Relaxed structures: R3m InGaZnO4(11-20) on Pnnm InS(010)

1 cell of InGaZnO4(11-20) on 3 of InS(010), with [1-100] along [101]; the film is strained by +4.9% and +3.3% in the plane and −3.4% along its normal. The learned potential PET-MAD placed the film on the substrate, for up to three pairs of terminations. DFT then relaxed up to 6 Å on each side of the interface, with the rest of the substrate held and the rest of the film rigid, and the same atoms of each slab alone.

The interface (11 Ga, 41 In, 44 O, 30 S and 11 Zn atoms), relaxed in r2SCAN+rVV10:
137
Lattice="3.9544 4.4877 0 -7.9088 4.4877 0 0 0 57.6" pbc="T T F"
S -1.993 1.839 7.29
S -5.947 6.327 7.29
S -1.993 6.327 7.29
In -0.019 0.786 8.274
In -3.974 5.273 8.274
In -0.019 5.273 8.274
In -3.953 3.924 10.701
In 0.001 3.924 10.701
In -3.953 8.412 10.701
S -1.977 2.329 11.036
S 1.977 2.329 11.036
S -1.977 6.816 11.036
S 0 0.085 13.133
S -3.954 4.572 13.133
S 0 4.572 13.133
In -1.977 1.684 13.494
In -5.932 6.171 13.494
In -1.977 6.171 13.494
In -1.977 2.804 16.044
In 1.977 2.804 16.044
In -1.977 7.292 16.044
S -3.954 4.403 16.404
S 0 4.403 16.404
S -3.954 8.891 16.404
S -1.977 2.159 18.483
S -5.932 6.647 18.483
S -1.977 6.647 18.483
In 0 0.56 18.844
In -3.954 5.048 18.844
In 0 5.048 18.844
In -3.954 3.928 21.394
In 0 3.928 21.394
In -3.954 8.415 21.394
S -1.977 2.328 21.755
S 1.977 2.328 21.755
S -1.977 6.816 21.755
S 0 0.085 23.833
S -3.954 4.572 23.833
S 0 4.572 23.833
In -1.977 1.684 24.194
In -5.932 6.171 24.194
In -1.977 6.171 24.194
In -1.977 2.804 26.744
In 1.977 2.804 26.744
In -1.977 7.292 26.744
S -3.954 4.403 27.104
S 0 4.403 27.104
S -3.954 8.891 27.104
S -1.988 2.199 29.172
S -5.913 6.603 29.15
S -1.979 6.651 29.159
In -0.015 0.581 29.514
In -0.004 5.096 29.548
In -3.919 4.978 29.637
In 0.125 3.837 32.089
In -4.164 8.6 32.129
S -2.072 7.13 32.22
S -1.873 2.341 32.339
S -5.958 6.648 32.26
In -3.929 4.106 32.462
O 0.353 4.417 34.226
O 3.203 4.401 34.227
Ga -2.305 1.348 34.335
O -3.934 5.462 34.261
O -3.81 2.617 34.438
Zn -5.38 6.919 34.429
In -1.864 6.315 34.463
Ga -0.223 3.54 35.825
Zn -7.518 4.801 35.847
O -1.469 2.041 35.908
O 1.258 2.165 35.877
In -3.904 4.098 35.922
O -2.13 7.868 35.949
O -1.757 4.819 35.961
Ga -2.218 1.287 37.495
O -3.742 2.591 37.517
O 0.48 4.292 37.472
O 3.21 4.395 37.483
O -4.059 5.619 37.489
In -1.928 6.368 37.531
Zn -5.512 7.035 37.518
O -1.513 2.073 39.086
O 1.228 2.147 39.088
Ga -0.242 3.542 39.086
In -3.893 4.112 39.085
Zn -7.495 4.785 39.088
O -1.756 4.861 39.086
O -2.07 7.861 39.085
Ga -2.22 1.298 40.685
O -3.734 2.617 40.685
O 0.465 4.317 40.685
O 3.205 4.391 40.687
O -4.048 5.617 40.684
In -1.915 6.356 40.684
Zn -5.518 7.029 40.687
O -1.513 2.073 42.284
O 1.228 2.147 42.286
Ga -0.242 3.542 42.284
In -3.893 4.112 42.283
Zn -7.495 4.785 42.286
O -1.756 4.861 42.284
O -2.07 7.861 42.282
Ga -2.22 1.298 43.883
O -3.734 2.617 43.883
O 0.465 4.317 43.883
O 3.205 4.391 43.885
O -4.048 5.617 43.881
In -1.915 6.356 43.882
Zn -5.518 7.029 43.885
O -1.513 2.073 45.482
O 1.228 2.147 45.484
Ga -0.242 3.542 45.481
In -3.893 4.112 45.481
Zn -7.495 4.785 45.484
O -1.756 4.861 45.482
O -2.07 7.861 45.48
Ga -2.235 1.293 47.045
Zn -5.511 7.042 47.04
O -3.767 2.591 47.09
O 0.535 4.252 47.073
O 3.261 4.386 47.098
O -4.076 5.629 47.079
In -1.965 6.403 47.05
O -1.791 4.761 48.447
O -1.489 2.042 48.605
Ga -0.234 3.474 48.678
Zn -7.473 4.819 48.749
O 1.321 2.158 48.777
O -5.941 3.406 48.758
In -3.847 4.13 48.779
Zn -5.043 7.085 49.944
Ga 1.559 5.617 50.055
In -1.563 6.116 50.081
O 0.102 4.455 50.21
O 3.028 4.48 50.227
O -3.666 5.8 50.22
O -3.626 2.565 50.331

The strained slab of R3m InGaZnO4(11-20) alone (11 Ga, 11 In, 44 O and 11 Zn atoms), relaxed in r2SCAN+rVV10:
77
Lattice="3.9544 4.4877 0 -7.9088 4.4877 0 0 0 30.24" pbc="T T F"
O -3.628 2.571 7.087
O 0.11 4.461 7.205
O 3.023 4.488 7.184
O -3.67 5.809 7.187
In -1.569 6.124 7.327
Ga 1.556 5.626 7.357
Zn -5.045 7.093 7.473
O 1.314 2.164 8.635
O -5.947 3.41 8.639
In -3.852 4.14 8.629
Ga -0.237 3.483 8.733
Zn -7.471 4.822 8.659
O -1.494 2.055 8.803
O -1.792 4.775 8.957
O -3.767 2.603 10.313
O 0.53 4.264 10.335
O 3.257 4.392 10.308
O -4.077 5.636 10.322
Ga -2.236 1.303 10.361
In -1.968 6.415 10.355
Zn -5.508 7.042 10.367
O -1.516 2.084 11.922
O 1.224 2.159 11.924
Ga -0.246 3.553 11.922
In -3.897 4.123 11.921
Zn -7.498 4.796 11.924
O -1.76 4.872 11.922
O -2.074 7.872 11.921
Ga -2.224 1.309 13.521
O -3.737 2.628 13.521
O 0.461 4.328 13.521
O 3.201 4.402 13.523
O -4.051 5.628 13.52
In -1.919 6.367 13.52
Zn -5.521 7.04 13.523
O -1.516 2.084 15.12
O 1.224 2.159 15.122
Ga -0.246 3.553 15.12
In -3.897 4.123 15.119
Zn -7.498 4.796 15.122
O -1.76 4.872 15.12
O -2.074 7.872 15.118
Ga -2.224 1.309 16.719
O -3.737 2.628 16.719
O 0.461 4.328 16.719
O 3.201 4.402 16.721
O -4.051 5.628 16.717
In -1.919 6.367 16.718
Zn -5.521 7.04 16.721
O -1.516 2.084 18.318
O 1.224 2.159 18.32
Ga -0.246 3.553 18.317
In -3.897 4.123 18.317
Zn -7.498 4.796 18.32
O -1.76 4.872 18.318
O -2.074 7.872 18.316
Ga -2.239 1.304 19.881
O -3.771 2.602 19.926
O 0.532 4.263 19.909
O 3.258 4.397 19.934
O -4.079 5.64 19.915
In -1.969 6.414 19.886
Zn -5.515 7.053 19.876
O -1.795 4.772 21.283
O -1.493 2.053 21.441
Ga -0.238 3.485 21.514
O 1.317 2.169 21.613
O -5.945 3.418 21.594
In -3.85 4.141 21.615
Zn -7.477 4.831 21.585
Zn -5.047 7.096 22.78
Ga 1.555 5.628 22.891
In -1.567 6.127 22.917
O 0.098 4.466 23.046
O 3.024 4.491 23.063
O -3.67 5.811 23.056
O -3.629 2.576 23.166
